Relaxed structures from a DFT study of interstitial C at the coincidence interface of RhAl(110) with O-terminated α-quartz SiO2(0001)

They can include metastable forms and reference structures, such as a clean host or a free molecule. Learned potentials proposed many of the starting structures, and made any amorphous part.

A periodic cell (Al61CO72Rh61Si30), relaxed in r2SCAN with the first 38 atoms held:
225
Lattice="0 8.4245 0 -14.8926 0 0 0.5693 0.2004 23.4122" pbc="T T T"
Al -10.177 3.389 0.026
Al -4.3 7.672 0.021
Rh -2.67 1.131 0.125
Al -13.15 7.569 0.123
Rh -14.691 1.071 0.217
Rh -8.863 1.084 0.192
Rh -11.723 1.167 0.22
Rh -5.828 1.233 0.186
Rh -11.788 5.259 0.218
Rh -14.634 5.407 0.199
Rh -8.808 5.444 0.193
Rh -5.75 5.397 0.224
Rh -2.781 5.425 0.198
Si -7.641 7.001 20.704
Si -2.621 7.114 20.727
Si -10.2 2.523 20.787
Si -0.187 2.791 20.788
Si -5.125 2.963 20.756
Si -12.622 6.789 20.821
O -1.437 8.027 21.31
O -3.936 3.695 21.536
O -11.61 2.44 21.59
O -14.025 6.661 21.62
O -8.972 6.839 21.62
O -6.437 7.47 21.654
O -1.427 2.673 21.831
O -6.325 2.757 21.832
O -9.073 2.814 21.922
O -14.063 3.468 21.922
O -3.625 6.866 21.979
O -11.574 7.216 22.04
Al -0.347 7.653 22.608
Al -12.498 3.417 22.828
Al -9.851 7.687 22.899
Al -3.614 3.521 23.243
Al -6.742 3.625 23.315
Al -0.682 3.595 23.274
Al -6.664 7.776 23.361
Al -1.292 1.236 2.141
Al -7.283 1.258 2.133
Al -4.261 1.265 2.079
Rh -2.776 3.335 2.102
Rh -14.696 3.36 2.125
Al -7.26 5.482 2.126
Al -4.271 5.465 2.145
Al -1.298 5.467 2.112
Al -10.232 1.247 2.174
Al -13.207 1.257 2.169
Rh -11.713 3.343 2.18
Rh -8.725 3.373 2.155
Rh -5.767 3.368 2.15
Al -13.203 5.447 2.19
Al -10.235 5.476 2.162
Rh -14.708 7.539 2.184
Rh -11.687 7.564 2.181
Rh -8.736 7.579 2.181
Rh -5.765 7.595 2.154
Rh -2.796 7.593 2.156
Rh -5.769 1.266 4.246
Rh -2.792 1.27 4.239
Al -13.208 3.354 4.211
Al -10.232 3.365 4.218
Al -7.247 3.371 4.218
Al -4.282 3.359 4.181
Al -1.292 3.356 4.172
Rh -2.793 5.458 4.221
Al -13.205 7.57 4.204
Al -10.208 7.578 4.244
Al -7.264 7.585 4.216
Al -4.276 7.586 4.193
Al -1.309 7.568 4.21
Rh -14.698 1.247 4.25
Rh -11.715 1.258 4.285
Rh -8.741 1.281 4.276
Rh -14.703 5.464 4.261
Rh -11.709 5.474 4.271
Rh -8.736 5.474 4.272
Rh -5.772 5.486 4.253
Al -1.3 1.251 6.349
Rh -14.701 3.361 6.288
Rh -11.709 3.372 6.33
Rh -8.746 3.382 6.34
Rh -5.782 3.378 6.321
Rh -2.812 3.359 6.273
Al -13.176 5.467 6.35
Al -4.293 5.476 6.344
Al -1.34 5.465 6.32
Rh -14.695 7.568 6.306
Rh -11.714 7.581 6.329
Rh -8.735 7.59 6.346
Rh -5.781 7.585 6.325
Rh -2.81 7.58 6.279
Al -13.211 1.254 6.372
Al -10.221 1.266 6.397
Al -7.254 1.265 6.384
Al -4.299 1.258 6.354
Al -10.22 5.475 6.388
Al -7.257 5.485 6.384
Al -1.349 3.324 8.333
Rh 0.186 5.448 8.307
Rh -2.825 5.471 8.341
Rh -14.68 1.245 8.444
Rh -2.814 1.24 8.38
Rh -11.712 1.272 8.431
Rh -5.775 1.253 8.442
Al -13.196 3.354 8.408
Al -7.277 3.373 8.431
Al -4.328 3.37 8.392
Rh -11.706 5.461 8.447
Rh -8.731 5.499 8.448
Al -13.192 7.573 8.429
Al -10.239 7.585 8.438
Al -4.332 7.573 8.44
Al -1.336 7.595 8.36
Rh -8.74 1.265 8.451
Al -10.233 3.375 8.483
Rh -5.781 5.496 8.462
Al -7.237 7.604 8.509
Rh -2.892 3.392 10.327
Rh 0.044 3.487 10.304
Rh 0.073 7.356 10.346
Rh -11.782 3.23 10.419
Rh -8.734 3.32 10.398
Rh -5.796 3.282 10.393
C 0.151 5.424 10.44
Rh -8.78 7.548 10.406
Rh -2.779 7.474 10.367
Rh -11.748 7.562 10.386
Rh -5.73 7.607 10.549
Al -4.112 1.21 10.721
Rh -1.31 1.241 10.691
Al -10.26 1.295 10.719
Al -7.279 5.555 10.667
Al -13.422 1.208 10.769
Al -10.128 5.478 10.789
Al -4.373 5.495 10.841
Al -7.207 1.257 10.954
Al -12.865 5.454 10.952
Al -1.736 5.355 11.069
O -9.874 0.301 12.159
O -7.136 4.633 12.199
O -12.518 4.369 12.31
O -13.42 1.347 12.489
O -10.287 5.622 12.541
O -4.087 1.428 12.564
Al -1.712 7.568 12.634
O -7.615 1.439 12.672
Al -3.956 3.266 12.66
O -4.642 5.07 12.661
O -1.531 5.707 12.834
O -5.479 7.625 12.778
Si -8.784 0.558 13.358
Si -11.356 4.771 13.392
Si -6.095 4.777 13.413
Si -4.52 0.18 13.539
O -0.31 8.023 13.478
O -2.579 3.406 13.672
Si -13.944 0.542 13.765
O -8.159 7.602 13.926
O -5.46 3.318 13.994
O -10.604 3.475 13.982
O -3.036 7.829 14.021
Si -1.671 4.641 14.073
O -12.701 8.067 14.314
O -9.545 1.217 14.632
O -0.242 4.086 14.569
O -12.1 5.521 14.618
O -6.785 5.493 14.676
O -4.971 0.926 14.909
O -14.411 1.541 14.946
Si -10.262 2.527 15.23
O -2.36 5.527 15.237
Si -7.716 6.744 15.203
Si -5.347 2.416 15.395
Si -12.604 6.855 15.366
Si -2.78 7.044 15.517
Si -0.115 2.851 15.617
O -11.629 2.223 16.04
O -9.063 6.326 16.01
O -6.781 2.423 16.071
O -14.053 6.672 16.068
O -4.2 7.034 16.216
O -1.575 2.572 16.255
O -4.199 3.048 16.33
O -9.252 3.234 16.283
O -6.788 7.533 16.268
O -1.604 7.732 16.369
O -11.538 7.192 16.525
O -13.988 3.282 16.783
Si -7.883 3.009 17.093
Si -10.06 6.985 17.111
Si -0.243 7.225 17.124
Si -12.505 2.864 17.235
Si -2.828 2.915 17.201
Si -5.462 7.368 17.167
O -9.561 8.447 17.581
O -7.395 4.427 17.666
O -11.842 4.223 17.782
O -5.194 0.344 17.92
O 0.319 8.501 17.944
O -2.552 4.29 18.005
O -0.564 6.016 18.139
O -5.564 6.162 18.226
O -2.984 1.718 18.265
O -8.042 1.991 18.33
O -12.589 1.775 18.426
O -10.128 6.055 18.444
Si -8.834 0.694 18.853
Si -6.454 4.977 18.857
Si -4.052 0.754 18.995
Si -11.056 4.874 19.021
Si -1.431 4.942 18.97
Si -13.597 0.699 19.067
O -5.535 3.783 19.418
O -3.307 7.832 19.457
O -7.818 8.059 19.496
O -0.454 3.782 19.551
O -10.164 3.753 19.74
O -12.7 7.958 19.727
O -9.898 1.146 19.994
O -12.126 5.435 20.116
O -7.348 5.545 20.063
O 0.426 1.42 20.226
O -2.109 5.669 20.225
O -4.699 1.478 20.265

A periodic cell (Al61CO72Rh61Si30), relaxed in r2SCAN with the first 38 atoms held:
225
Lattice="0 8.4245 0 -14.8926 0 0 0.5693 0.2004 23.4122" pbc="T T T"
Al -10.177 3.389 0.026
Al -4.3 7.672 0.021
Rh -2.67 1.131 0.125
Al -13.15 7.569 0.123
Rh -14.691 1.071 0.217
Rh -8.863 1.084 0.192
Rh -11.723 1.167 0.22
Rh -5.828 1.233 0.186
Rh -11.788 5.259 0.218
Rh -14.634 5.407 0.199
Rh -8.808 5.444 0.193
Rh -5.75 5.397 0.224
Rh -2.781 5.425 0.198
Si -7.641 7.001 20.704
Si -2.621 7.114 20.727
Si -10.2 2.523 20.787
Si -0.187 2.791 20.788
Si -5.125 2.963 20.756
Si -12.622 6.789 20.821
O -1.437 8.027 21.31
O -3.936 3.695 21.536
O -11.61 2.44 21.59
O -14.025 6.661 21.62
O -8.972 6.839 21.62
O -6.437 7.47 21.654
O -1.427 2.673 21.831
O -6.325 2.757 21.832
O -9.073 2.814 21.922
O -14.063 3.468 21.922
O -3.625 6.866 21.979
O -11.574 7.216 22.04
Al -0.347 7.653 22.608
Al -12.498 3.417 22.828
Al -9.851 7.687 22.899
Al -3.614 3.521 23.243
Al -6.742 3.625 23.315
Al -0.682 3.595 23.274
Al -6.664 7.776 23.361
Al -1.281 1.234 2.135
Al -7.273 1.256 2.135
Al -4.254 1.263 2.079
Rh -2.765 3.334 2.104
Rh -14.682 3.362 2.119
Al -7.251 5.478 2.129
Al -1.293 5.465 2.112
Al -10.224 1.246 2.17
Al -13.198 1.257 2.165
Rh -11.7 3.344 2.182
Rh -8.713 3.372 2.158
Rh -5.755 3.365 2.158
Al -13.192 5.446 2.19
Al -10.225 5.474 2.167
Al -4.26 5.461 2.151
Rh -14.697 7.535 2.182
Rh -11.676 7.563 2.179
Rh -8.725 7.577 2.185
Rh -5.753 7.59 2.162
Rh -2.784 7.59 2.155
Rh -14.679 1.246 4.238
Rh -2.769 1.266 4.231
Al -13.193 3.356 4.209
Al -10.218 3.368 4.22
Al -7.227 3.369 4.228
Al -4.261 3.356 4.19
Al -1.267 3.356 4.165
Rh -2.77 5.454 4.232
Al -13.187 7.568 4.202
Al -10.199 7.574 4.244
Al -7.248 7.576 4.218
Al -4.25 7.575 4.197
Al -1.288 7.563 4.206
Rh -11.697 1.258 4.279
Rh -8.729 1.28 4.274
Rh -5.75 1.26 4.259
Rh -14.685 5.463 4.26
Rh -11.697 5.474 4.278
Rh -8.717 5.472 4.282
Rh -5.752 5.471 4.272
Al -4.228 1.248 6.325
Al -1.268 1.248 6.331
Rh -14.675 3.356 6.291
Rh -11.697 3.377 6.33
Rh -8.727 3.387 6.346
Rh -2.76 3.361 6.274
Al -1.271 5.464 6.345
Rh -14.668 7.575 6.303
Rh -11.699 7.581 6.335
Rh -8.721 7.586 6.348
Rh -5.753 7.565 6.327
Rh -2.764 7.566 6.284
Al -13.18 1.255 6.358
Al -10.213 1.268 6.393
Al -7.265 1.26 6.356
Rh -5.749 3.362 6.361
Al -13.189 5.472 6.373
Al -10.213 5.478 6.389
Al -7.225 5.477 6.409
Al -4.26 5.466 6.361
Rh -14.65 1.247 8.394
Rh -5.746 1.19 8.368
Rh -2.742 1.227 8.359
Rh -11.703 1.278 8.43
Rh -8.727 1.275 8.441
Al -1.273 3.337 8.368
Al -13.196 3.371 8.41
Al -7.277 3.384 8.442
Al -4.189 3.361 8.371
Rh -14.67 5.466 8.397
Rh -2.76 5.477 8.355
Al -4.251 7.546 8.402
Al -13.195 7.572 8.444
Al -10.236 7.599 8.445
Al -1.223 7.583 8.401
Al -10.232 3.372 8.465
Rh -11.7 5.467 8.456
Rh -8.724 5.508 8.462
Al -7.244 7.574 8.481
Rh -5.73 5.475 8.577
Rh 0.144 3.402 10.32
C -5.683 1.309 10.42
Rh -5.64 3.202 10.354
Rh -11.775 3.276 10.403
Rh -8.758 3.371 10.402
Rh -2.778 3.472 10.356
Rh -2.705 7.421 10.35
Rh 0.202 7.428 10.437
Rh -11.749 7.561 10.387
Rh -8.759 7.579 10.413
Rh -5.667 7.808 10.541
Rh -1.209 1.23 10.673
Al -10.312 1.302 10.736
Al -7.28 5.557 10.677
Al -13.298 1.233 10.76
Al -13.196 5.436 10.779
Al -10.211 5.511 10.767
Al -3.649 1.208 10.889
Al -1.278 5.39 10.88
Al -4.232 5.513 10.892
Al -7.549 1.378 11.172
O -9.864 0.317 12.184
O -12.623 4.473 12.194
O -7.206 4.817 12.281
O -13.417 1.448 12.485
O -10.358 5.643 12.515
Al -1.748 7.494 12.598
O -3.971 1.452 12.664
Al -4.009 3.305 12.69
O -4.642 5.136 12.691
O -1.389 5.673 12.736
O -5.465 7.678 12.768
O -7.682 1.487 12.907
Si -11.467 4.795 13.315
O -0.28 8.046 13.261
Si -6.105 4.853 13.434
Si -8.871 0.553 13.472
Si -4.501 0.202 13.57
O -2.57 3.448 13.605
Si -13.956 0.569 13.706
O -10.74 3.475 13.924
O -5.48 3.353 13.98
Si -1.61 4.641 13.992
O -8.227 7.592 13.997
O -3.027 7.809 14.02
O -12.728 8.089 14.273
O -0.221 4.031 14.534
O -12.197 5.527 14.56
O -9.715 1.193 14.69
O -6.748 5.526 14.748
O -4.987 0.942 14.93
O -14.509 1.47 14.93
Si -10.368 2.571 15.206
O -2.29 5.543 15.156
Si -7.731 6.741 15.26
Si -12.644 6.87 15.322
Si -5.392 2.439 15.387
Si -2.783 7.018 15.51
Si -0.175 2.803 15.597
O -11.722 2.281 16.032
O -6.84 2.442 16.031
O -14.094 6.708 16.03
O -9.067 6.293 16.062
O -1.657 2.561 16.192
O -9.311 3.27 16.226
O -4.218 6.984 16.185
O -4.258 3.08 16.337
O -6.808 7.562 16.304
O -1.64 7.722 16.392
O -11.559 7.17 16.474
O -14.088 3.221 16.803
Si -7.949 3.019 17.055
Si -10.103 6.966 17.115
Si -0.26 7.23 17.125
Si -2.869 2.931 17.181
Si -5.461 7.351 17.164
Si -12.586 2.872 17.252
O -9.617 8.425 17.598
O -7.435 4.413 17.668
O -11.945 4.239 17.805
O -5.171 0.324 17.91
O 0.301 8.503 17.947
O -2.543 4.306 17.97
O -0.547 6.01 18.136
O -5.573 6.136 18.209
O -3.003 1.745 18.261
O -8.105 1.98 18.274
O -12.607 1.771 18.433
O -10.193 6.042 18.445
Si -8.86 0.68 18.846
Si -6.475 4.961 18.848
Si -4.047 0.758 18.993
Si -11.106 4.856 19.028
Si -1.43 4.94 18.96
Si -13.61 0.691 19.072
O -5.55 3.774 19.415
O -0.463 3.775 19.547
O -3.294 7.842 19.455
O -7.826 8.061 19.491
O -10.191 3.733 19.713
O -12.705 7.944 19.713
O -9.899 1.14 20.006
O -12.144 5.415 20.149
O -7.355 5.547 20.055
O 0.421 1.414 20.234
O -2.117 5.67 20.209
O -4.704 1.476 20.261

A periodic cell (Al61CO72Rh61Si30), relaxed in r2SCAN with the first 38 atoms held:
225
Lattice="0 8.4245 0 -14.8926 0 0 0.5693 0.2004 23.4122" pbc="T T T"
Al -10.177 3.389 0.026
Al -4.3 7.672 0.021
Rh -2.67 1.131 0.125
Al -13.15 7.569 0.123
Rh -14.691 1.071 0.217
Rh -8.863 1.084 0.192
Rh -11.723 1.167 0.22
Rh -5.828 1.233 0.186
Rh -11.788 5.259 0.218
Rh -14.634 5.407 0.199
Rh -8.808 5.444 0.193
Rh -5.75 5.397 0.224
Rh -2.781 5.425 0.198
Si -7.641 7.001 20.704
Si -2.621 7.114 20.727
Si -10.2 2.523 20.787
Si -0.187 2.791 20.788
Si -5.125 2.963 20.756
Si -12.622 6.789 20.821
O -1.437 8.027 21.31
O -3.936 3.695 21.536
O -11.61 2.44 21.59
O -14.025 6.661 21.62
O -8.972 6.839 21.62
O -6.437 7.47 21.654
O -1.427 2.673 21.831
O -6.325 2.757 21.832
O -9.073 2.814 21.922
O -14.063 3.468 21.922
O -3.625 6.866 21.979
O -11.574 7.216 22.04
Al -0.347 7.653 22.608
Al -12.498 3.417 22.828
Al -9.851 7.687 22.899
Al -3.614 3.521 23.243
Al -6.742 3.625 23.315
Al -0.682 3.595 23.274
Al -6.664 7.776 23.361
Al -1.287 1.239 2.143
Al -7.278 1.26 2.134
Al -4.256 1.269 2.082
Rh -2.77 3.339 2.109
Rh -14.69 3.363 2.124
Al -7.256 5.484 2.123
Al -4.262 5.468 2.15
Al -1.298 5.47 2.113
Al -10.228 1.25 2.173
Al -13.205 1.259 2.169
Rh -11.708 3.345 2.181
Rh -8.72 3.375 2.155
Rh -5.759 3.37 2.152
Al -13.197 5.449 2.188
Al -10.232 5.477 2.164
Rh -14.704 7.54 2.185
Rh -11.683 7.566 2.181
Rh -8.732 7.582 2.182
Rh -5.758 7.598 2.156
Rh -2.79 7.597 2.163
Rh -2.782 1.277 4.249
Al -13.2 3.357 4.211
Al -10.226 3.369 4.219
Al -7.238 3.374 4.217
Al -4.269 3.363 4.189
Al -1.281 3.359 4.175
Rh -5.765 5.491 4.25
Rh -2.779 5.464 4.237
Al -13.198 7.573 4.205
Al -10.204 7.58 4.245
Al -7.257 7.589 4.214
Al -4.261 7.592 4.201
Al -1.299 7.574 4.215
Rh -14.69 1.251 4.25
Rh -11.707 1.261 4.282
Rh -8.733 1.284 4.275
Rh -5.759 1.269 4.25
Rh -14.691 5.466 4.258
Rh -11.706 5.477 4.276
Rh -8.728 5.477 4.271
Rh -14.684 3.356 6.297
Rh -11.704 3.376 6.33
Rh -8.736 3.386 6.338
Rh -5.771 3.382 6.323
Rh -2.783 3.372 6.29
Al -4.305 5.485 6.327
Al -1.258 5.472 6.325
Rh -14.679 7.579 6.311
Rh -11.71 7.585 6.332
Rh -8.727 7.596 6.343
Rh -5.772 7.594 6.323
Rh -2.784 7.586 6.296
Al -13.193 1.257 6.372
Al -10.215 1.27 6.392
Al -7.247 1.271 6.382
Al -4.276 1.265 6.359
Al -1.295 1.256 6.358
Al -13.193 5.473 6.372
Al -10.217 5.48 6.38
Al -7.253 5.49 6.384
Rh -2.781 5.486 8.28
Rh -14.666 1.238 8.428
Rh -11.7 1.278 8.431
Rh -5.77 1.258 8.442
Rh -2.804 1.253 8.423
Al -1.261 3.327 8.377
Al -13.192 3.371 8.409
Al -7.265 3.383 8.437
Al -4.308 3.366 8.384
Rh -14.672 5.465 8.388
Rh -11.702 5.464 8.445
Rh -8.737 5.506 8.439
Rh -5.779 5.507 8.448
Al -13.193 7.57 8.444
Al -10.237 7.591 8.434
Al -4.324 7.594 8.433
Al -1.24 7.607 8.41
Rh -8.732 1.269 8.452
Al -10.22 3.378 8.469
Al -7.238 7.606 8.502
Rh 0.184 3.343 10.334
Rh -2.824 3.513 10.335
Rh -11.758 3.266 10.402
Rh -8.731 3.341 10.393
Rh -5.733 3.306 10.394
C -2.792 5.422 10.363
Rh -2.714 7.343 10.384
Rh -11.737 7.549 10.382
Rh -8.785 7.541 10.401
Rh 0.21 7.457 10.444
Rh -5.737 7.644 10.538
Al -4.046 1.218 10.72
Rh -1.335 1.218 10.705
Al -10.258 1.301 10.714
Al -13.134 5.432 10.749
Al -7.334 5.532 10.684
Al -13.278 1.212 10.769
Al -10.194 5.472 10.772
Al -7.212 1.297 10.918
Al -0.919 5.353 11.098
Al -4.637 5.557 11.069
O -9.829 0.297 12.138
O -12.592 4.479 12.191
O -7.155 4.67 12.26
O -13.375 1.453 12.49
O -10.341 5.664 12.519
O -4.052 1.414 12.575
Al -1.711 7.528 12.628
O -7.572 1.435 12.653
Al -3.966 3.246 12.695
O -4.656 5.069 12.812
O -1.343 5.696 12.842
O -5.456 7.613 12.775
Si -8.753 0.572 13.342
Si -11.447 4.812 13.318
O -0.259 8.085 13.304
Si -4.502 0.167 13.541
Si -6.138 4.736 13.494
O -2.552 3.42 13.645
Si -13.913 0.586 13.72
O -10.716 3.497 13.923
O -5.495 3.264 14.022
O -8.142 7.623 13.951
O -3.013 7.803 14.012
Si -1.615 4.627 14.058
O -12.694 8.09 14.277
O -9.541 1.275 14.576
O -0.213 4.039 14.582
O -12.184 5.531 14.567
O -6.82 5.468 14.748
O -4.951 0.894 14.921
O -14.443 1.488 14.95
Si -10.283 2.575 15.167
O -2.322 5.522 15.205
Si -7.735 6.75 15.229
Si -12.636 6.872 15.328
Si -5.357 2.372 15.425
Si -2.785 7.017 15.516
Si -0.12 2.805 15.632
O -11.616 2.233 16.024
O -9.092 6.339 16.012
O -14.095 6.714 16.019
O -6.791 2.376 16.098
O -9.245 3.284 16.2
O -4.218 6.983 16.188
O -1.589 2.546 16.253
O -4.206 3.027 16.341
O -6.8 7.535 16.291
O -1.636 7.728 16.384
O -11.573 7.174 16.501
O -13.995 3.227 16.799
Si -7.915 3.013 17.069
Si -10.101 6.983 17.108
Si -0.256 7.236 17.119
Si -12.496 2.843 17.231
Si -2.83 2.91 17.207
Si -5.46 7.352 17.163
O -9.606 8.442 17.588
O -7.402 4.418 17.657
O -11.859 4.211 17.785
O -5.164 0.333 17.897
O 0.312 8.507 17.94
O -2.54 4.298 17.984
O -0.549 6.014 18.128
O -5.563 6.151 18.225
O -2.978 1.73 18.29
O -8.117 2.002 18.304
O -12.562 1.746 18.415
O -10.159 6.052 18.437
Si -8.863 0.687 18.851
Si -6.463 4.969 18.851
Si -4.048 0.753 18.997
Si -11.073 4.865 19.023
Si -1.423 4.945 18.963
Si -13.594 0.695 19.061
O -5.542 3.778 19.416
O -0.456 3.781 19.549
O -3.306 7.831 19.457
O -7.829 8.064 19.492
O -10.17 3.749 19.735
O -12.705 7.947 19.718
O -9.91 1.137 20.006
O -12.135 5.427 20.122
O -7.356 5.548 20.052
O 0.434 1.427 20.216
O -2.109 5.672 20.212
O -4.713 1.474 20.259

A slab (Al61CO72Rh61Si30, net moment 0.1 μB), relaxed in r2SCAN with the first 38 atoms held:
225
Lattice="0 8.4245 0 -14.8926 0 0 0 0 36.87" pbc="T T F"
Si -5.125 2.963 15.341
Si -7.641 7.001 15.289
Si -2.621 7.114 15.312
Si -10.2 2.523 15.372
Si -0.187 2.791 15.373
Si -12.622 6.789 15.406
O -1.437 8.027 15.895
O -3.936 3.695 16.121
O -11.61 2.44 16.175
O -14.025 6.661 16.205
O -8.972 6.839 16.205
O -6.437 7.47 16.239
O -1.427 2.673 16.416
O -6.325 2.757 16.416
O -9.073 2.814 16.507
O -14.063 3.468 16.507
O -3.625 6.866 16.564
O -11.574 7.216 16.624
Al -0.347 7.653 17.193
Al -12.498 3.417 17.413
Al -9.851 7.687 17.483
Al -3.614 3.521 17.828
Al -6.742 3.625 17.899
Al -0.682 3.595 17.859
Al -6.664 7.776 17.946
Al -9.608 3.59 18.023
Al -3.731 7.873 18.018
Rh -2.101 1.332 18.122
Al -12.581 7.77 18.12
Rh -14.122 1.272 18.214
Rh -8.294 1.284 18.189
Rh -11.154 1.368 18.217
Rh -5.258 1.433 18.183
Rh -11.219 5.459 18.215
Rh -14.065 5.607 18.196
Rh -8.239 5.644 18.19
Rh -5.18 5.597 18.221
Rh -2.212 5.625 18.195
O -2.751 1.035 6.499
O -8.44 1.499 6.645
O -6.132 5.413 6.63
O -11.155 5.582 6.607
O -4.103 1.056 6.683
O -13.626 1.511 6.816
O -1.946 4.701 6.778
O -10.155 6.41 7.567
O -5.231 6.357 7.581
O -12.615 2.352 7.747
O -7.538 2.223 7.769
Si -8.527 0.997 8.18
Si -3.43 1.279 8.245
Si -11.076 5.219 8.18
Si -6.108 5.151 8.225
Si -2.045 4.263 8.332
Si -13.467 1.123 8.382
O -2.78 2.786 8.406
O -10.401 3.881 8.715
O -7.963 8.016 8.658
O -12.765 8.184 8.821
O -2.747 8.321 8.808
O -5.372 3.909 8.883
O -9.789 1.351 9.118
O -0.624 3.972 9.094
O -2.641 5.585 9.11
O -4.756 1.387 9.22
O -7.346 5.526 9.183
O -12.265 5.623 9.191
O -14.658 1.445 9.416
Si -10.301 2.714 9.815
Si -7.879 6.906 9.822
Si -2.874 7.041 9.807
Si -12.751 6.986 9.908
Si -5.294 2.706 9.957
Si -0.333 2.789 10.14
O -11.739 2.402 10.496
O -9.327 6.581 10.476
O -14.214 6.782 10.521
O -4.344 6.965 10.496
O -6.758 2.419 10.594
O -1.681 2.394 10.929
O -9.271 3.175 10.969
O -1.808 7.322 11.014
O -6.887 7.452 10.974
O -4.261 3.161 11.122
O -11.75 7.338 11.13
O -14.118 3.274 11.21
Si -5.421 7.315 11.644
Si -12.656 2.884 11.743
Si -7.829 2.985 11.664
Si -10.259 7.104 11.69
Si -0.361 7.159 11.691
Si -2.863 2.932 11.886
O -9.689 0.086 12.223
O -7.355 4.411 12.238
O -5.077 0.289 12.392
O -12.022 4.199 12.415
O -14.749 0.049 12.515
O -2.446 4.347 12.542
O -12.724 1.697 12.84
O -0.383 5.97 12.783
O -5.463 6.131 12.751
O -7.978 1.952 12.901
O -10.267 6.045 12.927
O -3.006 1.811 13.03
Si -8.834 0.705 13.44
Si -6.4 4.995 13.406
Si -13.698 0.651 13.589
Si -4.081 0.746 13.585
Si -11.129 4.848 13.581
Si -1.36 4.96 13.559
O -5.506 3.806 14.016
O -0.426 3.776 14.144
O -3.324 7.839 14.069
O -7.843 8.046 14.074
O -10.203 3.737 14.289
O -12.767 7.931 14.273
O -9.878 1.15 14.602
O -7.311 5.573 14.606
O -12.121 5.423 14.739
O -14.468 1.421 14.796
O -4.811 1.446 14.835
O -2.077 5.683 14.8
Al -0.717 1.442 20.145
Al -6.706 1.458 20.128
Al -3.682 1.469 20.079
Rh -2.196 3.54 20.12
Rh -14.127 3.568 20.144
Al -6.684 5.681 20.119
Al -3.687 5.666 20.148
Al -0.727 5.673 20.114
Al -9.662 1.449 20.167
Al -12.642 1.462 20.169
Rh -11.146 3.546 20.185
Rh -8.15 3.574 20.153
Rh -5.183 3.568 20.154
Al -12.634 5.651 20.191
Al -9.669 5.677 20.158
Rh -14.134 7.743 20.199
Rh -11.122 7.768 20.185
Rh -8.165 7.778 20.18
Rh -5.185 7.796 20.158
Rh -2.217 7.8 20.174
Rh -5.18 1.464 22.249
Al -12.637 3.563 22.23
Al -9.661 3.569 22.219
Al -6.661 3.571 22.216
Al -3.694 3.564 22.203
Al -0.711 3.566 22.203
Al -12.636 7.778 22.227
Al -9.642 7.78 22.241
Al -6.685 7.786 22.211
Al -3.686 7.79 22.21
Al -0.726 7.778 22.236
Rh -14.123 1.459 22.275
Rh -11.146 1.462 22.285
Rh -8.165 1.48 22.263
Rh -2.208 1.48 22.268
Rh -14.129 5.673 22.292
Rh -11.143 5.678 22.28
Rh -8.161 5.671 22.264
Rh -5.186 5.688 22.252
Rh -2.204 5.665 22.252
Al -6.671 1.472 24.339
Rh -8.166 3.577 24.337
Rh -5.187 3.574 24.329
Rh -2.206 3.581 24.342
Al -6.68 5.679 24.342
Al -3.704 5.676 24.337
Rh -8.162 7.793 24.339
Rh -5.194 7.789 24.337
Rh -2.214 7.783 24.339
Al -12.631 1.468 24.377
Al -9.649 1.472 24.356
Al -3.687 1.472 24.368
Al -0.728 1.467 24.367
Rh -14.115 3.573 24.365
Rh -11.14 3.579 24.351
Al -12.631 5.687 24.369
Al -9.648 5.683 24.357
Al -0.719 5.684 24.368
Rh -14.12 7.795 24.37
Rh -11.14 7.793 24.353
Rh -11.126 1.478 26.426
Rh -8.16 1.472 26.409
Rh -5.204 1.492 26.419
Rh -2.211 1.467 26.441
Al -0.719 3.586 26.439
Rh -5.207 5.649 26.408
Rh -11.133 5.691 26.42
Rh -8.163 5.684 26.408
Rh -2.23 5.682 26.405
Al -3.743 7.783 26.437
Rh -14.154 1.449 26.471
Al -12.6 3.584 26.474
Al -9.638 3.582 26.477
Al -6.698 3.574 26.467
Al -3.718 3.568 26.465
Rh -14.106 5.715 26.475
Al -12.598 7.797 26.489
Al -9.646 7.79 26.476
Al -6.688 7.786 26.462
Al -0.744 7.782 26.477
Rh -14.108 3.529 28.437
Rh -5.235 7.768 28.444
Al -3.704 1.361 28.521
Rh -11.11 3.61 28.474
Rh -8.148 3.581 28.475
Rh -2.234 3.692 28.469
Rh -2.256 7.67 28.476
Rh -11.122 7.779 28.488
Rh -8.163 7.789 28.468
Al -9.597 1.473 28.649
C -14.471 1.578 28.63
Rh -5.185 3.55 28.561
Al -0.688 5.636 28.575
Al -9.624 5.692 28.642
Al -3.769 5.706 28.574
Rh -14.142 7.936 28.551
Al -12.381 1.492 28.716
Al -6.696 1.458 28.658
Al -12.616 5.701 28.659
Al -6.693 5.679 28.655
Rh -1.203 1.486 29.514
Al -3.589 3.384 30.365
Al -0.848 7.749 30.423
